Relaxed surfaces of S7Zr4Li (R3m)

Miller indices refer to the conventional cell with roughly a = 3.7 Å, c = 63.2 Å. A slab's termination, or an adsorbate's site, needn't be the most stable one. Unless it was free, the lattice is the bulk crystal's, which may come from another functional.

A (0001) slab (1 Li, 7 S and 4 Zr atoms), relaxed in r2SCAN+rVV10 with the first 5 atoms held:
12
Lattice="3.6565 0 0 -1.8283 3.1666 0 0 0 33.0088" pbc="T T F"
S 0 0 13.356
Zr 1.828 1.056 14.783
S 0 2.111 16.374
Li 1.828 1.056 17.987
S 0 0 19.556
S 0 0 7.482
Zr 1.828 1.056 8.931
S 0 2.111 10.386
Zr 1.828 1.056 21.154
S 0 2.111 22.586
Zr 0 0 24.064
S 1.828 1.056 25.515
